Relaxed structures from a DFT study of these cases:
- solid Al2Cu2(OtBu)8; molecular crystal, 1 formula unit per primitive cell
- gaseous Al2Cu2(OtBu)8; 1 formula unit per primitive cell

They can include metastable forms, forms that only their symmetry keeps from distorting, and reference structures, such as a clean host or a free molecule. Many lattices were held, and may come from another functional.

The crystal (AlCuC16H36O4), relaxed in rev-vdW-DF2 with the lattice free:
{"group": "P-1", "cell": {"a": 9.13, "b": 10.08, "c": 11.259, "alpha": 97.35, "beta": 101.61, "gamma": 95.11}, "sites": [["Al", "2i", 0.132, 0.6582, 0.2161], ["C", "2i", 0.1381, 0.9129, 0.0596], ["C", "2i", 0.187, 0.4379, 0.716], ["C", "2i", 0.1898, 0.8071, 0.5823], ["C", "2i", 0.1898, 0.1932, 0.741], ["C", "2i", 0.1947, 0.3366, 0.8064], ["C", "2i", 0.2082, 0.4188, 0.4052], ["C", "2i", 0.2086, 0.2522, 0.2221], ["C", "2i", 0.2126, 0.967, 0.4322], ["C", "2i", 0.2397, 0.8258, 0.4626], ["C", "2i", 0.2425, 0.4008, 0.2773], ["C", "2i", 0.2738, 0.8331, 0.0685], ["C", "2i", 0.2887, 0.7787, 0.9384], ["C", "2i", 0.3363, 0.3731, 0.908], ["C", "2i", 0.406, 0.4525, 0.2802], ["C", "2i", 0.4076, 0.8089, 0.4772], ["C", "2i", 0.4174, 0.9247, 0.1363], ["Cu", "2i", 0.094, 0.4153, 0.0293], ["H", "2i", 0.0351, 0.8479, 0.0095], ["H", "2i", 0.0689, 0.818, 0.572], ["H", "2i", 0.0864, 0.4106, 0.6414], ["H", "2i", 0.0884, 0.1682, 0.6673], ["H", "2i", 0.0894, 0.3827, 0.4006], ["H", "2i", 0.0901, 0.2148, 0.2176], ["H", "2i", 0.0929, 0.9813, 0.4228], ["H", "2i", 0.1207, 0.9521, 0.1511], ["H", "2i", 0.1536, 0.9989, 0.0101], ["H", "2i", 0.1838, 0.5398, 0.7632], ["H", "2i", 0.1844, 0.7142, 0.89], ["H", "2i", 0.1889, 0.1201, 0.806], ["H", "2i", 0.2077, 0.706, 0.6056], ["H", "2i", 0.2289, 0.5252, 0.4471], ["H", "2i", 0.2307, 0.2354, 0.1288], ["H", "2i", 0.245, 0.9809, 0.3452], ["H", "2i", 0.2535, 0.8827, 0.6591], ["H", "2i", 0.279, 0.0459, 0.5047], ["H", "2i", 0.2794, 0.3596, 0.4642], ["H", "2i", 0.281, 0.1921, 0.279], ["H", "2i", 0.2873, 0.4391, 0.6756], ["H", "2i", 0.2897, 0.1845, 0.7007], ["H", "2i", 0.3073, 0.8612, 0.8856], ["H", "2i", 0.3388, 0.4755, 0.9575], ["H", "2i", 0.3413, 0.3007, 0.974], ["H", "2i", 0.3835, 0.7178, 0.9415], ["H", "2i", 0.41, 0.9612, 0.2312], ["H", "2i", 0.4277, 0.7078, 0.4995], ["H", "2i", 0.4283, 0.4385, 0.1872], ["H", "2i", 0.4303, 0.5607, 0.3171], ["H", "2i", 0.435, 0.0131, 0.0901], ["H", "2i", 0.438, 0.3696, 0.8694], ["H", "2i", 0.4445, 0.8204, 0.3912], ["H", "2i", 0.477, 0.8842, 0.5514], ["H", "2i", 0.4838, 0.1308, 0.8603], ["H", "2i", 0.4839, 0.3975, 0.3381], ["O", "2i", 0.0623, 0.3402, 0.8633], ["O", "2i", 0.1428, 0.477, 0.1994], ["O", "2i", 0.1522, 0.7259, 0.3683], ["O", "2i", 0.2548, 0.7211, 0.1318]]}

A free molecule (2 Al, 32 C, 2 Cu, 72 H and 8 O atoms), relaxed in rev-vdW-DF2:
116
pbc="F F F"
H -3.988 -2.225 4.179
H -2.464 -3.136 4.361
H -4.025 -3.942 4.663
H -1.799 -4.869 2.611
H -2.951 -5.298 1.313
H -3.309 -5.738 3.004
H -5.555 -2.762 2.247
H -5.58 -4.488 2.713
H -5.112 -4.013 1.055
H -1.307 -1.237 4.289
H -0.386 0.14 3.632
H 0.164 -0.674 5.126
H 1.268 -3.84 3.351
H -0.297 -3.597 4.171
H 1.211 -3.05 4.957
H 2.565 -1.882 2.474
H 2.452 -0.968 4.005
H 1.843 -0.25 2.48
H 3.988 2.225 -4.179
H 2.464 3.136 -4.361
H 4.025 3.942 -4.663
H 1.799 4.869 -2.611
H 2.951 5.298 -1.313
H 3.309 5.738 -3.004
H 5.555 2.762 -2.247
H 5.58 4.488 -2.713
H 5.112 4.013 -1.055
H 1.307 1.237 -4.289
H 0.386 -0.14 -3.632
H -0.164 0.674 -5.126
H -1.268 3.84 -3.351
H 0.297 3.597 -4.171
H -1.211 3.05 -4.957
H -2.565 1.882 -2.474
H -2.452 0.968 -4.005
H -1.843 0.25 -2.48
H -3.408 -2.627 -1.911
H -3.301 -3.626 -0.438
H -3.072 -4.377 -2.048
H 0.458 -4.115 -0.683
H -0.735 -5.27 -1.346
H -0.974 -4.563 0.275
H -1.377 -2.022 -3.202
H -0.997 -3.752 -3.427
H 0.229 -2.657 -2.735
H -4.072 -0.488 2.766
H -3.276 1.022 3.302
H -4.882 1.087 2.519
H -4.239 -1.043 0.319
H -5.042 0.513 -0.032
H -3.546 0.07 -0.902
H -2.43 2.663 1.612
H -2.426 2.253 -0.134
H -3.953 2.686 0.688
H 4.072 0.488 -2.766
H 3.276 -1.022 -3.302
H 4.882 -1.087 -2.519
H 4.239 1.043 -0.319
H 5.042 -0.513 0.032
H 3.546 -0.07 0.902
H 2.43 -2.663 -1.612
H 2.426 -2.253 0.134
H 3.953 -2.686 -0.688
H 3.408 2.627 1.911
H 3.301 3.626 0.438
H 3.072 4.377 2.048
H -0.458 4.115 0.683
H 0.735 5.27 1.346
H 0.974 4.563 -0.275
H 1.377 2.022 3.202
H 0.997 3.752 3.427
H -0.229 2.657 2.735
O -2.973 -2.621 1.735
O -0.044 -2.008 2.011
O 2.973 2.621 -1.735
O 0.044 2.008 -2.011
O -1.192 -2 -0.533
O -1.927 0.025 1.253
O 1.927 -0.025 -1.253
O 1.192 2 0.533
Cu 0.351 -0.952 -0.823
Cu -0.351 0.952 0.823
C -3.51 -3.205 4.027
C -2.867 -4.962 2.358
C -5.046 -3.73 2.117
C -0.294 -0.835 4.136
C 0.693 -3.151 3.989
C 1.94 -1.185 3.053
C 3.51 3.205 -4.027
C 2.867 4.962 -2.358
C 5.046 3.73 -2.117
C 0.294 0.835 -4.136
C -0.693 3.151 -3.989
C -1.94 1.185 -3.053
C -2.885 -3.476 -1.443
C -0.614 -4.356 -0.743
C -0.851 -2.884 -2.766
C -3.909 0.571 2.522
C -4.065 0.014 0.066
C -2.992 2.161 0.807
C 3.909 -0.571 -2.522
C 4.065 -0.014 -0.066
C 2.992 -2.161 -0.807
C 2.885 3.476 1.443
C 0.614 4.356 0.743
C 0.851 2.884 2.766
C -3.578 -3.615 2.549
C 0.552 -1.794 3.287
C 3.578 3.615 -2.549
C -0.552 1.794 -3.287
C -1.385 -3.192 -1.368
C -3.235 0.694 1.156
C 3.235 -0.694 -1.156
C 1.385 3.192 1.368
Al -1.574 -1.758 1.236
Al 1.574 1.758 -1.236

A free molecule (2 Al, 32 C, 2 Cu, 72 H and 8 O atoms), relaxed in rev-vdW-DF2:
116
pbc="F F F"
H -4.234 -1.956 4.072
H -2.736 -1.592 4.972
H -3.803 -2.912 5.515
H -0.728 -3.156 4.785
H -0.9 -4.71 3.917
H -1.77 -4.445 5.451
H -4.408 -4.109 2.729
H -3.953 -5.073 4.164
H -3.022 -5.229 2.647
H -2.509 0.338 3.902
H -1.998 1.505 2.656
H -1.912 1.949 4.386
H 0.988 -0.376 5.146
H -0.737 -0.735 5.423
H -0.079 0.861 5.878
H 1.679 1.299 3.416
H 0.55 2.554 4.003
H 0.47 1.994 2.302
H 0.728 3.156 -4.785
H 0.9 4.71 -3.917
H 1.77 4.445 -5.451
H 3.022 5.229 -2.647
H 4.408 4.109 -2.729
H 3.953 5.073 -4.164
H 2.736 1.592 -4.972
H 3.803 2.912 -5.515
H 4.234 1.956 -4.072
H 2.509 -0.338 -3.902
H 1.998 -1.505 -2.656
H 1.912 -1.949 -4.386
H -0.988 0.376 -5.146
H 0.737 0.735 -5.423
H 0.079 -0.861 -5.878
H -1.679 -1.299 -3.416
H -0.55 -2.554 -4.003
H -0.47 -1.994 -2.302
H -0.881 -4.617 -0.292
H -1.059 -4.576 1.481
H 0.134 -5.679 0.726
H 2.274 -2.849 2.072
H 2.054 -4.623 2.125
H 0.867 -3.547 2.91
H 1.095 -3.613 -1.408
H 2.175 -4.678 -0.464
H 2.433 -2.912 -0.448
H -4.334 -1.444 1.892
H -4.517 0.288 1.477
H -5.485 -0.946 0.617
H -3.161 -3.016 0.323
H -4.249 -2.572 -1.022
H -2.482 -2.405 -1.219
H -3.71 1.139 -0.734
H -2.767 0.078 -1.83
H -4.535 -0.137 -1.666
H 4.334 1.444 -1.892
H 4.517 -0.288 -1.477
H 5.485 0.946 -0.617
H 3.161 3.016 -0.323
H 4.249 2.572 1.022
H 2.482 2.405 1.219
H 3.71 -1.139 0.734
H 2.767 -0.078 1.83
H 4.535 0.137 1.666
H 0.881 4.617 0.292
H 1.059 4.576 -1.481
H -0.134 5.679 -0.726
H -2.274 2.849 -2.072
H -2.054 4.623 -2.125
H -0.867 3.547 -2.91
H -1.095 3.613 1.408
H -2.175 4.678 0.464
H -2.433 2.912 0.448
O -2.168 -2.732 2.562
O -0.173 -0.498 2.799
O 2.168 2.732 -2.562
O 0.173 0.498 -2.799
O 0.051 -2.292 0.67
O -2.125 -0.535 0.69
O 2.125 0.535 -0.69
O -0.051 2.292 -0.67
Cu 1.021 -0.816 0.005
Cu -1.021 0.816 -0.005
C -3.396 -2.402 4.627
C -1.434 -3.96 4.521
C -3.559 -4.52 3.297
C -1.776 1.125 3.666
C -0.026 0.053 5.13
C 0.648 1.677 3.342
C 1.434 3.96 -4.521
C 3.559 4.52 -3.297
C 3.396 2.402 -4.627
C 1.776 -1.125 -3.666
C 0.026 -0.053 -5.13
C -0.648 -1.677 -3.342
C -0.336 -4.685 0.663
C 1.529 -3.659 2.039
C 1.662 -3.703 -0.469
C -4.503 -0.736 1.069
C -3.313 -2.307 -0.505
C -3.61 0.111 -1.12
C 4.503 0.736 -1.069
C 3.313 2.307 0.505
C 3.61 -0.111 1.12
C 0.336 4.685 -0.663
C -1.529 3.659 -2.039
C -1.662 3.703 0.469
C -2.623 -3.386 3.738
C -0.345 0.573 3.723
C 2.623 3.386 -3.738
C 0.345 -0.573 -3.723
C 0.731 -3.592 0.736
C -3.395 -0.875 0.026
C 3.395 0.875 -0.026
C -0.731 3.592 -0.736
Al -1.148 -1.555 1.833
Al 1.148 1.555 -1.833
